Relaxed structures: I41/amd YSi2(101) on R-3 CaSnF6(01-12)

3 cells of YSi2(101) on 3 of CaSnF6(01-12), with [11-1] along [20-2-1]; the film is strained by +3.7% and −1.7% in the plane and −0.7% along its normal. The learned potential PET-MAD placed the film on the substrate, for up to three pairs of terminations. DFT then relaxed up to 6 Å on each side of the interface, with the rest of the substrate held and the rest of the film rigid, and the same atoms of each slab alone.

The interface (15 Ca, 90 F, 48 Si, 15 Sn and 24 Y atoms), relaxed in r2SCAN+rVV10:
192
Lattice="5.1763 5.8886 0 -10.3526 5.8886 0 0 0 48" pbc="T T F"
F -6.839 5.85 6.762
F -1.663 5.85 6.762
F 3.514 5.85 6.762
F -3.414 3.859 7.879
F 1.763 3.859 7.879
F -9.321 6.584 7.943
F -4.145 6.584 7.943
F 1.031 6.584 7.943
F -3.414 9.747 7.879
Sn -7.704 5.557 8.45
Sn -2.528 5.557 8.45
Sn 2.648 5.557 8.45
Ca 0.065 2.577 8.566
Ca -5.112 8.466 8.566
Ca 0.065 8.466 8.566
F -1.737 1.381 9.105
F -6.169 4.454 9.071
F -0.992 4.454 9.071
F -6.913 7.269 9.105
F -1.737 7.269 9.105
F -6.168 10.342 9.071
F -8.467 5.275 10.26
F -3.291 5.275 10.26
F 1.885 5.275 10.26
F 0.813 2.3 10.617
F -4.363 8.189 10.617
F 0.813 8.189 10.617
F -1.585 3.021 11.807
F -5.976 6.192 11.799
F -0.799 6.192 11.799
F 4.377 6.192 11.799
F -6.762 8.909 11.807
F -1.585 8.909 11.807
Sn 0 2.008 12.392
Ca -7.764 4.952 12.392
Ca -2.588 4.952 12.392
Ca 2.588 4.952 12.392
Sn -5.176 7.896 12.392
Sn 0 7.896 12.392
F -4.375 3.715 12.988
F 0.801 3.715 12.988
F -8.758 6.887 12.982
F -3.581 6.887 12.982
F 1.595 6.887 12.982
F -4.375 9.603 12.988
F -0.794 1.703 14.178
F -5.97 7.591 14.178
F -0.794 7.591 14.178
F -6.971 4.588 14.47
F -1.794 4.588 14.47
F 3.382 4.588 14.47
F -3.389 2.576 15.66
F 1.787 2.576 15.66
F -4.183 5.292 15.665
F 0.993 5.292 15.665
F -3.389 8.464 15.66
F -4.183 11.18 15.665
Ca 0 1.338 16.255
Sn -2.588 4.283 16.255
Sn 2.588 4.283 16.255
Ca -5.176 7.227 16.255
Ca 0 7.227 16.255
Sn -2.588 10.171 16.255
F -0.993 3.273 16.845
F -6.169 9.162 16.845
F -0.993 9.162 16.845
F -6.963 5.99 16.85
F -1.787 5.99 16.85
F 3.389 5.99 16.85
F -3.382 3.978 18.04
F 1.794 3.978 18.04
F -3.382 9.866 18.04
F 0.794 0.974 18.332
F -4.382 6.863 18.332
F 0.794 6.863 18.332
F -1.595 1.678 19.528
F -5.978 4.851 19.522
F -0.801 4.851 19.522
F -6.771 7.567 19.528
F -1.595 7.567 19.528
F -5.978 10.739 19.522
Sn 0 0.669 20.118
Ca -2.588 3.614 20.118
Ca 2.588 3.614 20.118
Sn -5.176 6.558 20.118
Sn 0 6.558 20.118
Ca -2.588 9.502 20.118
F -8.736 5.55 20.63
F 0.764 2.393 20.666
F 1.595 5.561 20.665
F 0.767 8.293 20.654
F -3.59 5.58 20.844
F -4.269 8.157 20.867
F -0.861 6.232 21.85
F 4.424 6.163 21.879
F -5.834 6.333 21.959
F -1.7 9.44 22.11
F -2.08 3.487 22.302
F -7.249 8.929 22.267
F 1.643 7.211 23.059
F 0.656 4.032 23.282
Ca -4.056 6.535 23.322
F -8.668 6.779 23.47
F -4.127 4.272 23.633
F -4.048 9.533 23.697
F -2.072 7.444 23.8
Ca -0.093 6.015 23.944
Ca -5.289 11.585 24.024
Sn -2.788 2.849 24.058
Sn 2.2 2.956 24.096
F 3.049 4.918 24.136
Sn -1.994 9.619 24.13
F -1.104 1.863 24.201
F -1.821 4.549 24.819
F -5.356 6.402 25.019
F 0.541 8.063 25.054
F -2.509 2.569 26.186
F 0.021 0.894 26.462
F -4.26 4.3 26.609
Si 1.22 5.153 26.684
Si -2.33 7.429 26.719
Si -5.775 9.268 26.708
F -7.626 5.779 26.762
Y -5.166 6.34 27.15
Y 1.802 2.128 27.234
Y -1.732 4.548 27.177
Y 0.504 8.056 27.324
Y 3.767 5.9 28.019
Y -3.217 9.934 28.116
Si 0.831 4.875 28.894
Si -2.542 6.92 28.923
Si -6.021 8.802 28.906
Si -0.166 2.798 29.455
Si -2.552 2.686 29.564
Si -5.875 4.614 29.613
Si -3.528 4.903 29.6
Si -6.977 6.764 29.631
Si -9.34 6.607 29.77
Si 1.698 6.561 30.367
Si -1.691 8.549 30.415
Si -5.196 10.482 30.398
Y 2.362 3.462 31.132
Y -1.057 5.485 31.14
Y -4.509 7.459 31.159
Y -0.922 1.282 31.98
Y -4.346 3.256 31.994
Y -7.812 5.196 32.029
Si 1.455 5.986 32.651
Si -1.996 7.949 32.651
Si -5.447 9.912 32.651
Si 0.408 3.891 33.269
Si -3.042 5.854 33.269
Si -6.493 7.816 33.269
Si 1.547 1.831 33.589
Si -1.904 3.794 33.589
Si -5.355 5.757 33.589
Si -2.955 1.699 34.206
Si -6.406 3.662 34.206
Si -9.857 5.625 34.206
Y 2.88 4.438 34.851
Y -0.571 6.401 34.851
Y -4.022 8.364 34.851
Y -0.456 2.227 35.797
Y -3.907 4.19 35.797
Y -7.358 6.152 35.797
Si 1.937 6.92 36.421
Si -1.514 8.883 36.421
Si -4.965 10.846 36.421
Si 0.895 4.841 37.075
Si -2.556 6.804 37.075
Si -6.007 8.767 37.075
Si 2.025 2.759 37.394
Si -1.426 4.722 37.394
Si -4.877 6.685 37.394
Si -2.465 2.631 38
Si -5.916 4.594 38
Si -9.367 6.557 38
Y 3.419 5.509 38.585
Y -0.032 7.472 38.585
Y -3.483 9.434 38.585
Y 0.065 3.239 39.638
Y -3.386 5.201 39.638
Y -6.837 7.164 39.638
Si -2.674 2.182 40.284
Si -6.125 4.145 40.284
Si -9.576 6.107 40.284
Si 1.43 5.977 40.793
Si -2.021 7.94 40.793
Si -5.471 9.903 40.793
Si 2.574 3.944 41.153
Si -0.877 5.907 41.153
Si -4.328 7.87 41.153

The strained slab of I41/amd YSi2(101) alone (48 Si and 24 Y atoms), relaxed in r2SCAN+rVV10:
72
Lattice="5.1763 5.8886 0 -10.3526 5.8886 0 0 0 28" pbc="T T F"
Si 1.215 5.577 6.794
Si -2.236 7.54 6.794
Si -5.687 9.503 6.794
Y 1.972 2.813 7.453
Y -1.479 4.775 7.453
Y -4.93 6.738 7.453
Y 3.643 5.957 8.394
Y 0.192 7.92 8.394
Y -3.259 9.883 8.394
Si 0.913 5.034 9.037
Si -2.538 6.996 9.037
Si -5.989 8.959 9.037
Si -0.144 2.895 9.407
Si -3.595 4.858 9.407
Si -7.046 6.821 9.407
Si -2.447 2.812 9.749
Si -5.898 4.775 9.749
Si -9.349 6.738 9.749
Si 1.72 6.641 10.541
Si -1.731 8.604 10.541
Si -5.182 10.567 10.541
Y 2.307 3.38 11.158
Y -1.144 5.343 11.158
Y -4.595 7.306 11.158
Y -0.949 1.32 12.015
Y -4.4 3.283 12.015
Y -7.851 5.246 12.015
Si 1.4 5.899 12.717
Si -2.051 7.862 12.717
Si -5.501 9.825 12.717
Si 0.354 3.804 13.334
Si -3.097 5.767 13.334
Si -6.548 7.73 13.334
Si 1.492 1.745 13.654
Si -1.959 3.707 13.654
Si -5.41 5.67 13.654
Si 2.167 7.501 14.271
Si -1.284 9.464 14.271
Si -4.735 11.427 14.271
Y 2.825 4.351 14.916
Y -0.626 6.314 14.916
Y -4.077 8.277 14.916
Y -0.51 2.14 15.863
Y -3.961 4.103 15.863
Y -7.412 6.066 15.863
Si 1.882 6.833 16.487
Si -1.569 8.796 16.487
Si -5.02 10.759 16.487
Si 0.84 4.755 17.141
Si -2.611 6.718 17.141
Si -6.061 8.68 17.141
Si 1.97 2.672 17.459
Si -1.481 4.635 17.459
Si -4.932 6.598 17.459
Si -2.519 2.544 18.065
Si -5.97 4.507 18.065
Si -9.421 6.47 18.065
Y 3.365 5.422 18.65
Y -0.086 7.385 18.65
Y -3.537 9.348 18.65
Y 0.011 3.152 19.704
Y -3.44 5.115 19.704
Y -6.891 7.077 19.704
Si -2.729 2.095 20.349
Si -6.179 4.058 20.349
Si -9.63 6.021 20.349
Si 1.376 5.89 20.859
Si -2.075 7.853 20.859
Si -5.526 9.816 20.859
Si 2.52 3.857 21.219
Si -0.931 5.82 21.219
Si -4.382 7.783 21.219

The interface (15 Ca, 90 F, 48 Si, 15 Sn and 24 Y atoms), relaxed in r2SCAN+rVV10:
192
Lattice="5.1763 5.8886 0 -10.3526 5.8886 0 0 0 48" pbc="T T F"
F -6.839 5.85 6.943
F -1.663 5.85 6.943
F 3.514 5.85 6.943
F -3.414 3.859 8.06
F 1.763 3.859 8.06
F -9.321 6.584 8.124
F -4.145 6.584 8.124
F 1.031 6.584 8.124
F -3.414 9.747 8.06
Sn -7.704 5.557 8.63
Sn -2.528 5.557 8.63
Sn 2.648 5.557 8.63
Ca 0.065 2.577 8.747
Ca -5.112 8.466 8.747
Ca 0.065 8.466 8.747
F -1.737 1.381 9.286
F -6.169 4.454 9.252
F -0.992 4.454 9.252
F -6.913 7.269 9.286
F -1.737 7.269 9.286
F -6.168 10.342 9.252
F -8.467 5.275 10.441
F -3.291 5.275 10.441
F 1.885 5.275 10.441
F 0.813 2.3 10.798
F -4.363 8.189 10.798
F 0.813 8.189 10.798
F -1.585 3.021 11.988
F -5.976 6.192 11.98
F -0.799 6.192 11.98
F 4.377 6.192 11.98
F -6.762 8.909 11.988
F -1.585 8.909 11.988
Sn 0 2.008 12.573
Ca -7.764 4.952 12.573
Ca -2.588 4.952 12.573
Ca 2.588 4.952 12.573
Sn -5.176 7.896 12.573
Sn 0 7.896 12.573
F -4.375 3.715 13.169
F 0.801 3.715 13.169
F -8.758 6.887 13.163
F -3.581 6.887 13.163
F 1.595 6.887 13.163
F -4.375 9.603 13.169
F -0.794 1.703 14.359
F -5.97 7.591 14.359
F -0.794 7.591 14.359
F -6.971 4.588 14.651
F -1.794 4.588 14.651
F 3.382 4.588 14.651
F -3.389 2.576 15.841
F 1.787 2.576 15.841
F -4.183 5.292 15.846
F 0.993 5.292 15.846
F -3.389 8.464 15.841
F -4.183 11.18 15.846
Ca 0 1.338 16.436
Sn -2.588 4.283 16.436
Sn 2.588 4.283 16.436
Ca -5.176 7.227 16.436
Ca 0 7.227 16.436
Sn -2.588 10.171 16.436
F -0.993 3.273 17.026
F -6.963 5.99 17.031
F -1.787 5.99 17.031
F 3.389 5.99 17.031
F -6.169 9.162 17.026
F -0.993 9.162 17.026
F -3.382 3.978 18.221
F 1.794 3.978 18.221
F -3.382 9.866 18.221
F 0.794 0.974 18.513
F -4.382 6.863 18.513
F 0.794 6.863 18.513
F -1.595 1.678 19.709
F -5.978 4.851 19.703
F -0.801 4.851 19.703
F -6.771 7.567 19.709
F -1.595 7.567 19.709
F -5.978 10.739 19.703
Sn 0 0.669 20.299
Ca -2.588 3.614 20.299
Ca 2.588 3.614 20.299
Sn -5.176 6.558 20.299
Sn 0 6.558 20.299
Ca -2.588 9.502 20.299
F -8.751 5.547 20.83
F 1.582 5.514 20.829
F 0.812 2.368 20.887
F -4.339 8.23 20.896
F 0.829 8.235 20.876
F -3.672 5.499 21.033
F -0.871 6.167 22.017
F -6.038 6.316 22.042
F 4.489 6.244 22.136
F -6.881 9.12 22.334
F -1.572 9.19 22.306
F -1.763 3.218 22.408
F 1.605 6.571 23.33
F -4.197 3.635 23.403
F -8.4 7.015 23.414
F -3.059 7.13 23.387
F -3.866 9.839 23.444
Ca -4.718 5.7 23.718
F 1.225 3.792 24.02
Ca -0.227 5.545 24.039
Sn -2.698 2.397 24.123
Sn -7.479 8.597 24.124
Sn -2.278 8.82 24.115
Ca -4.944 11.625 24.167
F -5.915 7.461 24.604
F -0.722 7.691 24.605
F -6.685 4.708 24.711
F -6.554 10.188 24.815
F -0.139 1.739 25.21
F -1.922 4.752 25.238
F -3.212 8.531 25.753
F -4.455 5.652 25.899
F -7.965 7.913 25.942
Y -6.354 6.201 27.063
Y -3.002 4.459 27.204
Y 0.411 2.277 27.255
Si -9.2 5.252 27.701
Si -2.389 1.488 27.767
Si -5.749 3.326 27.792
Si 1.849 5.111 28.062
Si -1.63 7.08 28.216
Si -5.102 8.998 28.154
Si -0.479 5.016 28.685
Si -3.939 7.018 28.818
Si -7.384 9.002 28.823
Si -8.376 6.822 29.319
Si -1.538 2.967 29.408
Si -4.983 4.917 29.38
Y 4.303 5.764 29.975
Y 0.843 7.692 30.018
Y -2.602 9.642 30.002
Y 0.982 3.499 30.984
Y -2.46 5.482 30.996
Y -5.921 7.416 31.004
Si -5.258 4.314 31.64
Si -8.714 6.277 31.604
Si -1.815 2.354 31.651
Si 2.337 6.149 32.163
Si -1.116 8.124 32.18
Si -4.567 10.082 32.166
Si 3.477 4.143 32.532
Si 0.026 6.106 32.532
Si -3.425 8.068 32.532
Si -1.024 4.01 33.149
Si -4.475 5.973 33.149
Si -7.926 7.936 33.149
Y -0.366 0.861 33.794
Y -3.817 2.824 33.794
Y -7.268 4.787 33.794
Y 1.475 4.538 34.741
Y -1.976 6.501 34.741
Y -5.427 8.464 34.741
Si -1.319 3.348 35.385
Si -4.77 5.311 35.385
Si -8.221 7.273 35.385
Si 2.811 7.141 36.003
Si -0.64 9.104 36.003
Si -4.091 11.067 36.003
Si 3.949 5.082 36.323
Si 0.498 7.045 36.323
Si -2.953 9.008 36.323
Si -0.544 4.979 36.883
Si -3.995 6.942 36.883
Si -7.446 8.905 36.883
Y 0.089 1.77 37.566
Y -3.361 3.733 37.566
Y -6.812 5.696 37.566
Y 1.985 5.505 38.563
Y -1.466 7.468 38.563
Y -4.917 9.431 38.563
Si -0.83 4.312 39.072
Si -4.281 6.275 39.072
Si -7.732 8.238 39.072
Si -1.904 2.176 39.88
Si -5.355 4.139 39.88
Si -8.806 6.101 39.88
Si 4.398 5.991 40.366
Si 0.948 7.954 40.366
Si -2.503 9.916 40.366
Si -0.063 5.751 40.798
Si -3.514 7.714 40.798
Si -6.965 9.677 40.798
Y 0.663 2.895 41.061
Y -2.788 4.858 41.061
Y -6.239 6.821 41.061

The strained slab of I41/amd YSi2(101) alone (48 Si and 24 Y atoms), relaxed in r2SCAN+rVV10:
72
Lattice="5.1763 5.8886 0 -10.3526 5.8886 0 0 0 26.88" pbc="T T F"
Y 0.514 2.426 6.623
Y -2.937 4.389 6.623
Y -6.388 6.352 6.623
Si -2.213 1.535 6.886
Si -5.664 3.498 6.885
Si -9.115 5.461 6.885
Si 1.956 5.255 7.395
Si -1.495 7.218 7.395
Si -4.946 9.181 7.395
Si -0.388 5.127 7.771
Si -3.839 7.09 7.771
Si -7.29 9.053 7.772
Si -1.423 3.004 8.621
Si -4.874 4.967 8.621
Si -8.325 6.93 8.621
Y 4.368 5.732 9.169
Y 0.917 7.695 9.169
Y -2.534 9.658 9.169
Y 1.081 3.54 10.126
Y -2.37 5.503 10.126
Y -5.82 7.466 10.126
Si -1.73 2.326 10.82
Si -5.181 4.289 10.819
Si -8.632 6.252 10.82
Si 2.408 6.13 11.365
Si -1.043 8.093 11.365
Si -4.494 10.056 11.365
Si 3.55 4.105 11.703
Si 0.099 6.068 11.703
Si -3.352 8.031 11.703
Si -0.952 3.973 12.32
Si -4.402 5.936 12.32
Si -7.853 7.898 12.32
Y -0.293 0.823 12.965
Y -3.744 2.786 12.965
Y -7.195 4.749 12.965
Y 1.547 4.5 13.911
Y -1.903 6.463 13.911
Y -5.354 8.426 13.911
Si -1.246 3.31 14.556
Si -4.697 5.273 14.556
Si -8.148 7.236 14.556
Si 2.883 7.103 15.173
Si -0.568 9.066 15.173
Si -4.018 11.029 15.173
Si 4.022 5.044 15.493
Si 0.571 7.007 15.493
Si -2.88 8.97 15.493
Si -0.471 4.941 16.053
Si -3.922 6.904 16.053
Si -7.373 8.867 16.053
Y 0.162 1.732 16.737
Y -3.289 3.695 16.737
Y -6.74 5.658 16.737
Y 2.058 5.467 17.734
Y -1.393 7.43 17.734
Y -4.844 9.393 17.734
Si -0.757 4.274 18.243
Si -4.208 6.237 18.243
Si -7.659 8.2 18.243
Si -1.831 2.138 19.05
Si -5.282 4.101 19.05
Si -8.733 6.064 19.05
Si 4.471 5.953 19.537
Si 1.02 7.916 19.537
Si -2.43 9.879 19.537
Si 0.01 5.714 19.969
Si -3.441 7.676 19.969
Si -6.892 9.639 19.969
Y 0.736 2.857 20.232
Y -2.715 4.82 20.232
Y -6.166 6.783 20.232
